Relaxed crystal structures

Ca5Sn2Bi (I4/mcm), relaxed in r2SCAN+rVV10:
{"group": "I4/mcm", "cell": {"a": 8.161, "c": 15.054}, "sites": [["Ca", "4c", 0, 0, 0], ["Ca", "16l", 0.167, 0.667, 0.1446], ["Sn", "8h", 0.3728, 0.8728, 0], ["Bi", "4a", 0, 0, 0.25]]}

Ca3Bi2Sb (P63/mcm), relaxed in r2SCAN+rVV10:
{"group": "P6_3/mcm", "cell": {"a": 8.415, "c": 6.558}, "sites": [["Ca", "6g", 0.3277, 0, 0.25], ["Bi", "4d", "1/3", "2/3", 0], ["Sb", "2b", 0, 0, 0]]}

Ca2Pd2Bi (Immm), relaxed in r2SCAN+rVV10:
{"group": "Immm", "cell": {"a": 4.61, "b": 5.866, "c": 8.549}, "sites": [["Ca", "4i", 0, 0, 0.2981], ["Pd", "4g", 0, 0.2731, 0], ["Bi", "2b", 0, 0.5, 0.5]]}

Ca4Au3Bi (I4/mmm), relaxed in r2SCAN+rVV10:
{"group": "I4/mmm", "cell": {"a": 5.239, "c": 14.44}, "sites": [["Ca", "8g", 0, 0.5, 0.1302], ["Au", "2a", 0, 0, 0], ["Au", "4e", 0, 0, 0.2455], ["Bi", "2b", 0, 0, 0.5]]}

Ca4Au3Bi (Pmm2), relaxed in r2SCAN+rVV10:
{"group": "Pmm2", "cell": {"a": 4.161, "b": 4.554, "c": 11.242}, "sites": [["Ca", "1a", 0, 0, 0.135], ["Ca", "1b", 0, 0.5, 0.864], ["Ca", "1c", 0.5, 0, 0.6487], ["Ca", "1d", 0.5, 0.5, 0.3622], ["Bi", "1a", 0, 0, 0.4178], ["Au", "1b", 0, 0.5, 0.6022], ["Au", "1c", 0.5, 0, 0.9275], ["Au", "1d", 0.5, 0.5, 0.0793]]}
